Relaxed point defects in Ag2In2Se3S (C2)

Each is one defect in a periodic cell, named by the atoms that it adds and removes. Nearby atoms may have rearranged, and its site needn't be the most stable one. Unless it was free, the lattice is the bulk crystal's, which may come from another functional.

One interstitial H atom (Ag12HIn12S6Se18, charge +1), loosely relaxed in r2SCAN+rVV10:
49
Lattice="-6.5161 -9.1972 0.0304 6.5161 -9.1972 -0.0304 -5.4501 0 10.6156" pbc="T T T"
Ag 4.513 -9.284 1.008
Ag -2.015 -12.305 1.107
Ag -1.977 -6.189 1.123
Se 2.48 -10.886 1.184
Se -4.015 -7.82 1.207
Se 2.487 -4.757 1.172
In 0.798 -15.234 1.882
In 0.669 -9.19 1.918
In 0.646 -3.067 1.884
S -1.399 -16.533 2.54
S -1.337 -10.477 2.628
S -1.34 -4.356 2.67
In -3.321 -9.148 3.329
In -3.368 -3.06 3.312
In -3.534 -15.224 3.388
H -1.021 -17.061 3.722
Se -5.005 -10.991 4.009
Se 1.302 -7.837 4.056
Se -5.206 -4.737 4.076
Ag -0.732 -12.326 4.153
Ag -0.733 -6.218 4.202
Ag -7.019 -9.829 4.97
Se -2.687 -13.736 5.31
Se -2.718 -7.598 5.311
Se -2.87 -1.502 5.333
Ag 1.712 -9.225 6.443
Ag -4.649 -6.16 6.402
Ag -4.678 -12.369 6.467
Se -0.275 -10.885 6.503
Se -0.257 -4.707 6.502
Se -6.717 -7.751 6.573
In -2.099 -15.324 7.276
In -2.082 -9.197 7.257
In -2.117 -3.074 7.272
S -4.102 -16.61 7.981
S -4.093 -10.487 7.958
S -4.112 -4.36 8.001
In -6.124 -15.295 8.622
In -6.14 -3.054 8.642
In -6.097 -9.194 8.672
Se -1.409 -7.796 9.35
Se -7.934 -10.87 9.377
Se -7.941 -4.749 9.399
Ag -3.489 -12.368 9.463
Ag -9.988 -9.293 9.499
Ag -3.487 -6.249 9.471
Se -5.497 -13.72 10.595
Se -5.463 -7.595 10.609
Se -5.459 -1.464 10.585

One interstitial H atom (Ag12HIn12S6Se18, charge -1), loosely relaxed in r2SCAN+rVV10:
49
Lattice="-6.5161 -9.1972 0.0304 6.5161 -9.1972 -0.0304 -5.4501 0 10.6156" pbc="T T T"
Se 0.049 -13.897 0.2
Ag 4.502 -9.387 1.004
Se -3.884 -7.789 0.966
Ag -1.874 -6.165 1.071
Ag -1.836 -12.32 1.216
Se 2.409 -10.891 1.233
Se 2.545 -4.695 1.217
In 0.685 -3.054 1.949
In 0.562 -9.219 1.994
In 0.797 -15.617 2.207
S -1.459 -16.705 2.561
S -1.543 -10.325 2.679
S -1.343 -4.35 2.655
In -3.376 -15.339 3.323
In -3.689 -8.893 3.353
In -3.369 -3.047 3.351
H -5.176 -7.718 3.658
Ag -0.807 -12.25 4.031
Se 1.321 -7.815 4.048
Se -5.193 -10.914 4.083
Se -5.249 -4.627 4.12
Ag -7.244 -9.26 4.217
Ag -0.678 -6.156 4.232
Se -2.664 -13.77 5.273
Se -2.675 -1.508 5.328
Se -2.61 -7.582 5.376
Ag -4.649 -6.192 6.32
Ag -4.629 -12.36 6.408
Ag 1.832 -9.327 6.369
Se -0.229 -10.906 6.495
Se -6.712 -7.803 6.568
Se -0.17 -4.756 6.597
In -2.036 -15.332 7.255
In -2.023 -9.212 7.27
In -2.029 -3.093 7.281
S -4.086 -16.616 7.88
S -4.039 -10.524 7.986
S -4.047 -4.396 7.972
In -6.063 -3.076 8.621
In -6.062 -9.204 8.655
In -6.041 -15.314 8.762
Se -7.866 -10.91 9.401
Ag -9.939 -9.324 9.38
Se -1.364 -7.833 9.363
Se -7.928 -4.707 9.365
Ag -3.584 -12.434 9.549
Ag -3.38 -6.201 9.558
Se -5.369 -7.63 10.6
Se -5.402 -1.497 10.578

One interstitial H atom (Ag12HIn12S6Se18, atomic moments summing to 0.7 μB), loosely relaxed in r2SCAN+rVV10:
49
Lattice="-6.5161 -9.1972 0.0304 6.5161 -9.1972 -0.0304 -5.4501 0 10.6156" pbc="T T T"
Se -0.005 -13.753 0.023
Se 0.072 -7.595 0.001
Se 0.021 -1.484 0.003
Ag 4.508 -9.299 1.023
Ag -1.958 -6.235 1.034
Ag -1.941 -12.316 1.187
Se 2.437 -10.859 1.223
Se -4.027 -7.786 1.188
Se 2.534 -4.759 1.171
In 0.661 -3.132 1.903
In 0.658 -15.344 1.979
In 0.607 -9.184 1.99
S -1.391 -16.66 2.623
S -1.372 -4.397 2.606
S -1.454 -10.398 2.674
In -3.381 -15.325 3.33
In -3.352 -3.05 3.32
In -3.563 -9.113 3.391
H -5.464 -8.279 3.904
Ag -0.726 -12.286 4.113
Se -5.122 -11.105 4.102
Se 1.311 -7.788 4.065
Se -5.196 -4.711 4.092
Ag -0.728 -6.174 4.21
Ag -6.946 -9.194 4.295
Se -2.543 -1.422 5.209
Se -2.649 -13.768 5.279
Se -2.679 -7.599 5.326
Ag 1.925 -9.314 6.313
Ag -4.623 -6.191 6.435
Ag -4.604 -12.454 6.513
Se -0.18 -10.854 6.491
Se -0.219 -4.744 6.543
Se -6.71 -7.745 6.65
In -2.019 -9.199 7.247
In -1.997 -2.992 7.236
In -2.077 -15.307 7.288
S -4.085 -16.637 7.937
S -4.054 -10.488 7.936
S -4.033 -4.282 7.917
In -6.076 -3.034 8.631
In -6.089 -15.329 8.677
In -6.056 -9.192 8.697
Se -7.891 -10.867 9.408
Se -1.412 -7.806 9.353
Ag -3.445 -6.172 9.419
Se -7.919 -4.691 9.385
Ag -3.504 -12.344 9.5
Ag -9.956 -9.285 9.509

One interstitial B atom (Ag12BIn12S6Se18, charge +3), loosely relaxed in r2SCAN+rVV10:
49
Lattice="-6.5161 -9.1972 0.0304 6.5161 -9.1972 -0.0304 -5.4501 0 10.6156" pbc="T T T"
Se -0.076 -1.597 0.083
Ag 4.915 -8.872 0.766
Ag -1.564 -12.344 1.036
Ag -2.051 -6.229 0.987
Se -3.798 -13.85 1.188
Se -4.004 -7.887 1.295
Se 2.119 -11.141 1.389
In 0.628 -15.391 1.747
In 0.653 -8.933 1.831
In 0.75 -3.169 1.941
B 0.582 -11.845 2.477
S -1.285 -4.502 2.572
S -1.207 -16.712 2.799
S -0.87 -10.8 2.82
In -3.271 -15.355 3.217
In -3.063 -3.125 3.482
Se 1.006 -13.465 3.649
In -4.041 -8.947 3.614
Se 1.396 -7.793 3.976
Se -5.068 -11.171 4.185
Ag -0.675 -6.269 4.192
Ag -6.933 -9.376 4.328
Ag -1.146 -12.315 5.147
Se -2.74 -7.561 5.297
Se -2.514 -1.48 5.336
Se -2.991 -13.961 5.38
Ag 2.053 -9.193 6.167
Se -6.73 -7.798 6.544
Se -0.349 -4.838 6.484
Ag -4.635 -6.319 6.649
Ag -4.832 -12.469 6.653
Se -0.107 -10.593 6.681
In -2.132 -15.446 7.305
In -2.19 -9.195 7.278
In -2.019 -3.072 7.367
S -4.161 -4.252 7.793
S -4.14 -10.535 7.976
S -4.082 -16.803 8.051
In -6.171 -15.536 8.498
In -6.156 -9.223 8.623
In -6.16 -3.056 8.654
Se -1.653 -7.725 9.341
Se -7.941 -4.773 9.349
Ag -3.45 -12.407 9.383
Se -7.923 -10.88 9.492
Ag -3.557 -5.917 9.522
Ag -10.066 -9.417 9.676
Se -5.411 -13.907 10.377
Se -5.484 -7.519 10.471

One interstitial B atom (Ag12BIn12S6Se18, charge +1), loosely relaxed in r2SCAN+rVV10:
49
Lattice="-6.5161 -9.1972 0.0304 6.5161 -9.1972 -0.0304 -5.4501 0 10.6156" pbc="T T T"
Ag 4.586 -9.388 1.001
Ag -1.729 -12.244 1.229
Se -3.814 -7.931 1.189
Ag -1.978 -6.01 1.2
Se 2.639 -4.595 1.167
Se 2.477 -10.898 1.264
In 0.76 -15.504 1.788
In 0.769 -9.07 1.751
In 0.553 -3.166 1.859
S -1.304 -16.704 2.559
S -1.533 -4.09 2.646
S -1.138 -10.513 3.027
In -3.29 -15.322 3.2
In -3.406 -9.185 3.434
In 2.133 -11.73 3.727
Se 1.303 -7.699 3.902
Ag -0.659 -5.998 3.891
Se -4.673 -5.121 3.858
Se -5.192 -10.92 3.979
Ag -7.266 -9.368 4.138
B -0.032 -11.147 4.389
Ag -0.43 -13.519 4.554
Se -2.57 -7.55 5.248
Se -2.805 -13.809 5.3
Se -2.692 -1.457 5.403
Ag 1.805 -9.125 6.177
Ag -4.806 -12.238 6.328
Ag -4.736 -6.358 6.33
Se -0.297 -10.785 6.382
Se -6.802 -7.886 6.486
Se -0.212 -4.78 6.453
In -2.133 -15.441 7.245
In -2.208 -9.091 7.243
In -2.031 -3.125 7.264
S -4.023 -4.525 7.866
S -4.12 -16.722 8.008
S -4.078 -10.532 7.974
In -6.118 -15.333 8.602
In -6.123 -9.228 8.599
In -5.996 -3.239 8.563
Se -7.932 -4.764 9.29
Se -7.836 -10.975 9.433
Se -1.399 -7.849 9.351
Ag -3.423 -12.34 9.572
Ag -9.883 -9.368 9.568
Ag -3.422 -6.209 9.67
Se -5.436 -1.557 10.435
Se -5.58 -7.55 10.523
Se -5.399 -13.809 10.591

One interstitial B atom (Ag12BIn12S6Se18, charge +2, atomic moments summing to 0.6 μB), loosely relaxed in r2SCAN+rVV10:
49
Lattice="-6.5161 -9.1972 0.0304 6.5161 -9.1972 -0.0304 -5.4501 0 10.6156" pbc="T T T"
Se 0.009 -13.772 0.036
Se -0.032 -7.595 0.04
Ag 4.44 -9.515 0.39
Ag -2.064 -12.502 1.142
Se -3.832 -8.015 1.178
Ag -1.989 -6.159 1.211
Se 2.3 -4.723 1.23
Se 2.464 -10.796 1.284
In 0.873 -15.53 1.663
In 0.545 -9.226 1.941
In 0.446 -3.057 2.01
S -1.329 -10.695 2.684
S -1.586 -4.268 2.743
S -1.472 -16.366 2.787
In 2.595 -6.21 3.262
In -3.287 -9.325 3.387
In -3.567 -2.847 3.579
B -1.001 -15.113 4.018
Se -5.274 -10.82 4.058
Ag -0.816 -6.169 4.099
Ag 0.1 -12.073 4.207
Se 1.072 -7.977 4.184
Se -5.634 -5.378 4.173
Ag -7.191 -9.054 4.334
Se -2.388 -14.132 5.076
Se -2.72 -7.661 5.285
Se -2.576 -1.299 5.443
Ag -4.992 -12.021 6.389
Se -0.155 -4.748 6.439
Ag 1.853 -9.373 6.539
Se -0.247 -10.899 6.585
Se -6.671 -7.928 6.746
Ag -4.585 -6.407 6.663
In -1.961 -3.047 7.245
In -2.07 -9.186 7.272
In -1.976 -15.466 7.444
S -4.032 -4.329 7.822
S -4.07 -16.637 7.999
S -3.983 -10.574 8.075
In -6.058 -15.263 8.604
In -6.025 -3.102 8.662
In -6.02 -9.339 8.82
Se -1.471 -7.641 9.293
Ag -9.848 -9.353 9.422
Se -7.867 -4.745 9.449
Se -7.861 -11.021 9.478
Ag -3.599 -6.113 9.497
Ag -3.38 -12.361 9.711
Se -5.312 -1.503 10.575

One interstitial C atom (Ag12CIn12S6Se18, charge +2), loosely relaxed in r2SCAN+rVV10:
49
Lattice="-6.5161 -9.1972 0.0304 6.5161 -9.1972 -0.0304 -5.4501 0 10.6156" pbc="T T T"
Ag -2.139 -6.217 1.04
Ag -2.073 -12.399 1.091
Se 2.517 -10.908 1.231
Ag 4.606 -9.346 1.17
Se -4.031 -8.043 1.22
Se 2.372 -4.767 1.222
In 1.417 -15.009 1.701
In 0.591 -9.268 1.867
In 0.573 -3.028 1.893
C -1.364 -17.197 2.657
S -1.359 -15.635 2.656
S -1.362 -10.606 2.657
S -1.365 -4.443 2.651
In -3.318 -9.268 3.441
In -3.3 -3.024 3.413
In -4.134 -15.01 3.6
Se -5.245 -10.911 4.073
Ag -7.333 -9.348 4.142
Se 1.303 -8.038 4.086
Se -5.093 -4.769 4.08
Ag -0.652 -12.41 4.215
Ag -0.591 -6.214 4.264
Se -2.76 -13.701 5.32
Se -2.633 -7.634 5.32
Se -2.684 -1.518 5.407
Ag -4.683 -6.319 6.38
Ag -4.707 -12.281 6.466
Se -0.275 -10.948 6.521
Ag 1.798 -9.404 6.499
Se -6.797 -7.835 6.456
Se -0.178 -4.781 6.575
In -2.112 -15.38 7.22
In -2.019 -9.196 7.318
In -2.065 -3.181 7.317
S -4.087 -16.689 7.962
S -4.088 -10.426 7.961
S -4.089 -4.487 7.962
In -6.157 -9.195 8.604
In -6.112 -3.179 8.607
In -6.063 -15.38 8.703
Se -8.001 -4.778 9.349
Se -7.9 -10.947 9.399
Ag -9.977 -9.407 9.423
Ag -3.474 -12.281 9.457
Se -1.378 -7.836 9.466
Ag -3.491 -6.322 9.541
Se -5.496 -1.517 10.519
Se -5.419 -13.702 10.604
Se -5.544 -7.633 10.603

One interstitial C atom (Ag12CIn12S6Se18, charge +4), loosely relaxed in r2SCAN+rVV10:
49
Lattice="-6.5161 -9.1972 0.0304 6.5161 -9.1972 -0.0304 -5.4501 0 10.6156" pbc="T T T"
Se -0.035 -13.761 0.021
Se 0.028 -7.636 0.032
Se 0.137 -1.48 0.038
Ag 4.264 -9.881 0.464
Ag -2.115 -12.448 0.986
Ag -1.938 -6.186 1.103
Se -3.83 -7.968 1.204
Se 2.43 -4.888 1.152
Se 2.195 -11.118 1.274
In 0.953 -15.431 1.659
In 0.751 -3.105 1.949
In 0.506 -9.253 1.963
S -1.459 -10.655 2.557
S -1.296 -4.372 2.671
S -1.275 -16.263 3.066
In -2.789 -2.526 3.216
In 2.623 -6.258 3.276
In -3.324 -9.259 3.427
C -0.955 -14.891 4.002
Se 0.751 -14.138 4.053
Se -5.249 -10.854 4.065
Se 1.133 -8.047 4.188
Ag -0.748 -6.221 4.227
Ag -0.425 -11.728 4.462
Ag -7.291 -9.276 4.501
Se -2.33 -14.072 5.035
Se -2.72 -7.628 5.324
Se -2.821 -1.424 5.466
Ag -4.716 -6.258 6.341
Ag -5.005 -12.05 6.4
Se -0.13 -4.799 6.481
Ag 1.746 -9.233 6.62
Se -6.647 -7.931 6.702
Se -0.248 -10.817 6.786
In -1.981 -3.159 7.244
In -2.134 -9.131 7.365
In -1.907 -15.48 7.46
S -4.056 -4.415 7.825
S -4.032 -16.566 8.015
S -4.028 -10.572 8.073
In -6.104 -15.339 8.667
In -6.056 -9.338 8.816
In -5.96 -3.131 8.758
Se -7.962 -10.971 9.395
Ag -3.55 -6.242 9.374
Ag -3.469 -12.523 9.452
Ag -9.922 -9.287 9.452
Se -1.434 -7.769 9.468
Se -7.852 -4.751 9.452

One interstitial C atom (Ag12CIn12S6Se18), loosely relaxed in r2SCAN+rVV10:
49
Lattice="-6.5161 -9.1972 0.0304 6.5161 -9.1972 -0.0304 -5.4501 0 10.6156" pbc="T T T"
Se 0.017 -1.468 0.049
Se -0.022 -13.796 0.06
Se 2.99 -10.963 0.123
Se 0.006 -7.717 0.095
Ag -1.975 -12.33 1.196
Ag -1.961 -6.245 1.155
Ag 4.467 -9.294 1.264
Se 2.488 -4.749 1.278
Se -4.024 -7.84 1.351
C 2.442 -10.638 1.814
In 0.651 -15.369 2.028
In 0.612 -3.101 1.978
In 0.773 -9.237 2.094
S -1.463 -4.306 2.639
S -1.377 -16.684 2.787
S -1.301 -10.524 2.756
In -3.427 -15.355 3.403
In -3.339 -9.256 3.426
In -3.453 -2.919 3.355
Se -5.227 -10.908 4.08
Se -5.184 -4.73 4.105
Se 1.186 -7.699 4.165
Ag -0.919 -6.155 4.186
Ag -0.735 -12.369 4.33
Ag -7.307 -9.374 4.386
Se -2.704 -13.825 5.359
Se -2.763 -7.663 5.388
Se -2.797 -1.504 5.451
Ag -4.812 -12.518 6.245
Ag 1.675 -9.268 6.348
Ag -4.741 -6.19 6.42
Se -0.328 -10.91 6.649
Se -6.722 -7.881 6.621
Se -0.382 -4.801 6.588
In -2.093 -15.475 7.267
In -2.165 -9.238 7.371
In -2.157 -3.089 7.382
S -4.247 -10.588 7.76
S -4.136 -16.703 8.005
S -4.168 -4.409 8.06
In -6.132 -15.362 8.689
In -6.122 -9.262 8.745
In -6.183 -3.11 8.772
Ag -3.704 -12.67 9.009
Se -1.444 -7.817 9.438
Se -8.017 -4.865 9.385
Se -7.959 -10.911 9.498
Ag -3.512 -6.237 9.622
Ag -9.944 -9.243 9.666

One interstitial C atom (Ag12CIn12S6Se18, charge -2), loosely relaxed in r2SCAN+rVV10:
49
Lattice="-6.5161 -9.1972 0.0304 6.5161 -9.1972 -0.0304 -5.4501 0 10.6156" pbc="T T T"
Se 0.341 -13.677 0.148
Ag 4.057 -9.849 0.066
Se -0.049 -7.706 0.083
S -1.631 -16.827 1.04
Ag -1.784 -12.437 1.032
Ag -2.036 -6.187 1.055
Se -4.136 -7.694 1.245
Se 2.608 -4.726 1.362
Se 2.282 -11.002 1.481
In 0.663 -3.172 1.981
In 0.631 -9.13 2.155
In 0.615 -15.191 2.319
C -1.152 -16.41 2.692
S -1.379 -10.551 2.685
S -1.317 -4.493 2.76
In -3.447 -9.245 3.162
In -2.928 -15.388 3.432
In -3.187 -3.024 3.546
Ag -7.078 -8.871 3.923
Se -5.316 -10.834 4.045
Se 1.436 -7.651 4.098
Ag -0.79 -12.361 4.321
Se -5.085 -4.574 4.355
Ag -0.576 -6.029 4.636
Se -2.73 -7.68 5.086
Se -2.376 -1.448 5.418
Se -2.77 -13.73 5.478
Ag -5.047 -12.548 6.189
Ag 2.009 -9.283 6.225
Ag -4.656 -6.377 6.376
Se -0.108 -10.848 6.493
Se -6.842 -7.772 6.637
In -2.216 -9.411 6.922
Se -0.292 -4.985 7.061
In -2.22 -15.361 7.431
In -2.004 -3.13 7.39
S -4.253 -10.656 7.724
S -4.051 -4.475 7.95
S -4.248 -16.677 8.036
In -6.024 -3.142 8.569
In -6.093 -9.229 8.663
Se -1.886 -7.916 8.914
Se -7.93 -4.669 9.432
In -6.179 -15.675 9.464
Ag -3.269 -12.019 9.53
Se -7.946 -10.852 9.493
Ag -10.011 -9.262 9.625
Ag -3.599 -6.095 9.807
Se -5.446 -1.638 10.588

One interstitial C atom (Ag12CIn12S6Se18, charge -1, atomic moments summing to 0.6 μB), relaxed in r2SCAN+rVV10:
49
Lattice="-6.5161 -9.1972 0.0304 6.5161 -9.1972 -0.0304 -5.4501 0 10.6156" pbc="T T T"
Se 0.007 -7.707 0.033
Se 0.261 -13.743 0.114
Ag 4.081 -9.871 0.139
Ag -1.8 -12.438 1.032
Ag -1.975 -6.221 1.049
S -1.645 -16.834 1.12
Se -4.115 -7.68 1.24
Se -3.908 -13.928 1.475
Se 2.254 -11.042 1.464
In 0.652 -3.148 2.007
In 0.601 -9.157 2.102
In 0.662 -15.195 2.304
C -1.169 -16.318 2.683
S -1.397 -10.56 2.678
S -1.322 -4.487 2.738
In -3.44 -9.235 3.161
In -3.041 -15.492 3.481
In -3.204 -3.05 3.537
Se -5.392 -10.726 4.02
Ag -7.26 -8.774 4.081
Se 1.364 -7.725 4.105
Ag -0.791 -12.376 4.283
Se -5.093 -4.603 4.359
Ag -0.614 -6.043 4.604
Se -2.748 -7.663 5.097
Se -2.746 -13.779 5.427
Se -2.418 -1.454 5.409
Ag -4.974 -12.472 6.094
Ag 1.983 -9.324 6.239
Ag -4.625 -6.342 6.437
Se -0.127 -10.878 6.485
Se -6.816 -7.748 6.658
In -2.187 -9.383 6.911
Se -0.235 -4.923 6.973
In -2.191 -15.331 7.44
In -1.999 -3.122 7.391
S -4.191 -10.657 7.736
S -4.199 -16.703 8.005
S -4.032 -4.453 8.002
In -6.063 -9.263 8.649
In -6.028 -3.126 8.587
Se -1.817 -7.914 8.952
In -6.151 -15.655 9.264
Ag -3.345 -12.101 9.549
Se -7.931 -10.855 9.491
Se -7.925 -4.662 9.457
Ag -9.989 -9.257 9.636
Ag -3.495 -6.07 9.855
Se -5.425 -1.614 10.599

One interstitial C atom (Ag12CIn12S6Se18, charge +1, atomic moments summing to 0.7 μB), loosely relaxed in r2SCAN+rVV10:
49
Lattice="-6.5161 -9.1972 0.0304 6.5161 -9.1972 -0.0304 -5.4501 0 10.6156" pbc="T T T"
Se 0.058 -7.742 -0.001
Se -0.066 -1.536 0.049
Ag -1.963 -12.635 1.041
Ag -1.893 -6.259 1.027
Se -3.843 -8.006 1.176
Ag 4.681 -9.217 1.324
Se 2.59 -10.754 1.398
Se 2.401 -4.866 1.411
In 1.316 -15.139 1.694
S -1.209 -15.967 1.81
In 0.501 -9.305 2.017
In 0.607 -3.118 2.008
S -1.441 -10.734 2.646
S -1.432 -4.409 2.63
C -1.923 -16.871 2.982
In -3.358 -9.319 3.389
In -3.336 -3.056 3.488
In -3.72 -15.594 3.564
Se -5.154 -4.816 4.042
Se -5.428 -10.74 4.057
Se 0.905 -7.961 4.201
Ag -0.772 -12.529 4.253
Ag -7.423 -8.996 4.32
Ag -0.965 -6.127 4.333
Se -2.796 -13.898 5.295
Se -2.82 -7.713 5.339
Se -2.695 -1.526 5.441
Ag -4.747 -12.291 6.185
Ag 1.766 -9.379 6.403
Ag -4.73 -6.222 6.436
Se -0.286 -10.993 6.528
Se -6.791 -7.807 6.632
Se -0.234 -4.751 6.563
In -2.137 -15.35 7.341
In -2.07 -9.259 7.278
In -2.088 -3.15 7.373
S -4.097 -10.583 7.902
S -4.101 -16.733 7.987
S -4.095 -4.461 8.051
In -6.064 -15.359 8.654
In -6.098 -9.31 8.668
In -6.106 -3.112 8.671
Se -1.366 -7.87 9.36
Se -7.949 -4.754 9.432
Se -7.934 -10.96 9.479
Ag -10.04 -9.424 9.513
Ag -3.246 -12.079 9.671
Ag -3.379 -6.239 9.662
Se -5.244 -13.652 10.486

One interstitial C atom (Ag12CIn12S6Se18, charge +3, atomic moments summing to 0.7 μB), loosely relaxed in r2SCAN+rVV10:
49
Lattice="-6.5161 -9.1972 0.0304 6.5161 -9.1972 -0.0304 -5.4501 0 10.6156" pbc="T T T"
Se -0.077 -13.785 0.06
Ag 4.373 -9.59 0.827
Ag -1.949 -6.132 0.989
Ag -1.95 -12.197 1.1
Se 2.222 -11.039 1.216
Se 2.641 -4.76 1.16
Se -4.038 -7.648 1.316
In 0.361 -15.565 1.843
In 0.746 -3.15 1.848
In 0.732 -9.023 1.913
S -1.508 -10.073 2.281
S -1.466 -17.035 2.593
S -1.295 -4.373 2.636
In -3.357 -15.549 3.129
In -2.814 -2.54 3.181
In -3.5 -9.058 3.411
Ag -1.006 -11.754 3.827
Se -5.158 -10.939 3.998
Se 1.26 -7.742 4.084
Ag -0.791 -6.129 4.302
Ag -7.335 -9.528 4.411
Se -5.751 -5.196 4.42
C -0.884 -13.663 4.496
Se -2.471 -14.134 5.354
Se -2.723 -7.581 5.365
Se -2.889 -1.518 5.479
Ag -4.723 -12.16 6.321
Ag 1.586 -9.187 6.335
Se -0.313 -10.935 6.375
Se -0.046 -4.759 6.519
Se -6.665 -8.093 6.636
Ag -4.73 -6.39 6.646
In -2.063 -9.228 7.261
In -1.936 -3.159 7.267
In -8.483 -6.541 7.526
S -4.005 -4.419 7.881
S -4.102 -16.804 8.062
S -3.955 -10.629 8.076
In -6.044 -3.135 8.498
In -6.067 -15.374 8.674
In -5.967 -9.364 8.795
Se -1.39 -7.856 9.341
Se -7.867 -4.799 9.316
Se -7.937 -10.914 9.4
Ag -3.491 -12.602 9.496
Ag -3.389 -6.194 9.479
Ag -9.925 -9.298 9.824
Se -5.391 -7.534 10.544
Se -5.456 -1.602 10.525

One interstitial Be atom (Ag12BeIn12S6Se18, charge +2), loosely relaxed in r2SCAN+rVV10:
49
Lattice="-6.5161 -9.1972 0.0304 6.5161 -9.1972 -0.0304 -5.4501 0 10.6156" pbc="T T T"
Se -0.022 -13.858 0.039
Ag -1.851 -6.302 0.822
Ag 4.597 -9.399 0.917
Ag -1.976 -12.33 1.014
Se 2.487 -4.742 1.064
Se -3.952 -7.833 1.191
Se 2.524 -10.951 1.313
In 0.637 -15.497 1.93
In 0.628 -3.13 1.868
In 0.656 -9.376 2.137
S -1.346 -4.522 2.516
S -1.384 -16.781 2.587
S -1.429 -10.578 2.684
In -3.403 -15.421 3.13
In -3.434 -9.208 3.312
In -3.267 -3.207 3.364
Se -5.263 -10.902 3.984
Se 1.248 -7.76 4.037
Se -5.2 -4.875 4.093
Ag -0.715 -12.419 4.225
Ag -0.881 -6.248 4.24
Ag -7.302 -9.327 4.251
Se -2.757 -13.828 5.087
Se -2.943 -7.537 5.345
Se -2.702 -1.589 5.301
Be -4.664 -6.112 5.925
Ag -4.698 -12.419 6.186
Ag 1.861 -9.263 6.243
Se -0.256 -10.775 6.365
Se -6.484 -7.571 6.477
Se -0.168 -4.848 6.489
In -2.168 -15.323 7.074
In -2.034 -3.229 7.184
In -2.095 -9.167 7.256
S -4.195 -4.653 7.525
S -4.047 -10.632 7.778
S -4.005 -16.736 7.926
In -6.154 -3.053 8.418
In -6.035 -9.362 8.49
In -6.008 -15.405 8.626
Ag -6.123 -6.143 8.876
Se -1.65 -13.769 9.181
Se -7.928 -10.951 9.261
Se -1.382 -7.826 9.336
Ag -3.396 -6.177 9.422
Ag -9.939 -9.335 9.582
Ag -3.756 -12.151 9.684
Se -5.419 -1.625 10.444
Se -5.266 -7.948 10.576

One interstitial Be atom (Ag12BeIn12S6Se18), loosely relaxed in r2SCAN+rVV10:
49
Lattice="-6.5161 -9.1972 0.0304 6.5161 -9.1972 -0.0304 -5.4501 0 10.6156" pbc="T T T"
Se -0.139 -1.414 0.06
Se -0.202 -13.616 0.152
In -5.404 -7.563 0.802
Se -3.014 -8.513 1.088
Ag -1.836 -6.179 1.108
Ag -2.118 -12.071 1.17
Se 2.556 -10.71 1.242
Ag 4.518 -8.976 1.259
Se 2.375 -4.549 1.304
Be -0.096 -14.916 1.942
In 0.591 -9.214 2.035
In 0.503 -2.966 2.056
S -1.489 -16.208 2.731
S -1.448 -4.348 2.727
S -1.098 -10.778 3.046
In -3.583 -3.129 3.249
In -3.588 -15.148 3.465
In -3.168 -9.419 3.489
Se -5.242 -5.063 3.618
Se -5.39 -10.651 4.096
Se 1.214 -7.756 4.127
Ag -7.505 -9.051 4.161
Ag -0.951 -6.299 4.2
Ag -0.521 -12.714 4.682
Se -2.89 -1.499 5.196
Se -2.881 -7.663 5.38
Se -2.863 -13.66 5.486
Ag -4.984 -6.056 6.15
Ag -4.916 -12.156 6.338
Ag 1.872 -9.12 6.496
Se -0.283 -4.768 6.462
Se -0.195 -10.786 6.634
Se -6.911 -7.781 6.608
In -2.149 -3.093 7.097
In -2.125 -9.178 7.348
In -2.166 -15.281 7.393
S -4.17 -4.404 7.87
S -4.112 -10.528 8.035
S -4.162 -16.55 8.269
In -6.251 -15.116 8.74
In -6.105 -9.158 8.684
In -6.121 -3.058 8.699
Se -7.912 -10.972 9.228
Ag -10.064 -9.579 9.352
Se -1.422 -7.748 9.411
Se -7.987 -4.675 9.495
Ag -3.367 -6.018 9.59
Ag -3.572 -12.307 9.751
Se -5.256 -7.624 10.61

One interstitial Be atom (Ag12BeIn12S6Se18, charge +1, atomic moments summing to 0.7 μB), loosely relaxed in r2SCAN+rVV10:
49
Lattice="-6.5161 -9.1972 0.0304 6.5161 -9.1972 -0.0304 -5.4501 0 10.6156" pbc="T T T"
Se 0.015 -7.616 0.044
Se 0.139 -13.948 0.209
In 0.544 -16.835 0.549
Se -3.479 -8.039 1.136
Ag -1.868 -12.47 1.174
Ag 4.629 -8.987 1.195
Ag -1.839 -6.037 1.165
Se 2.617 -10.669 1.291
Se 2.425 -4.661 1.268
In 0.623 -9.181 2.028
In 0.578 -3.009 1.997
Be -0.193 -14.579 2.334
S -1.339 -16.175 2.796
S -1.255 -10.644 2.78
S -1.389 -4.291 2.81
In -3.283 -9.299 3.374
In -3.498 -3.037 3.354
In -3.584 -15.202 3.457
Se -5.2 -4.915 3.851
Se -5.338 -10.717 4.062
Ag -7.373 -9.071 4.198
Se 1.257 -7.804 4.151
Ag -0.856 -6.281 4.227
Ag -0.697 -12.568 4.32
Se -2.817 -7.663 5.34
Se -2.789 -1.424 5.286
Se -2.839 -13.684 5.427
Ag -4.822 -12.164 6.349
Ag -4.848 -6.224 6.317
Se -0.266 -10.84 6.523
Ag 1.818 -9.25 6.549
Se -0.273 -4.687 6.475
Se -6.888 -7.807 6.636
In -2.135 -3.036 7.206
In -2.147 -9.223 7.302
In -2.174 -15.304 7.357
S -4.139 -4.392 7.868
S -4.133 -10.529 8.068
S -4.2 -16.588 8.16
In -6.293 -15.182 8.643
In -6.153 -3.111 8.588
In -6.149 -9.194 8.717
Se -7.866 -11.032 9.399
Ag -9.965 -9.544 9.382
Se -1.515 -7.742 9.379
Se -7.989 -4.705 9.453
Ag -3.548 -6.108 9.556
Ag -3.463 -12.24 9.764
Se -5.555 -1.518 10.59
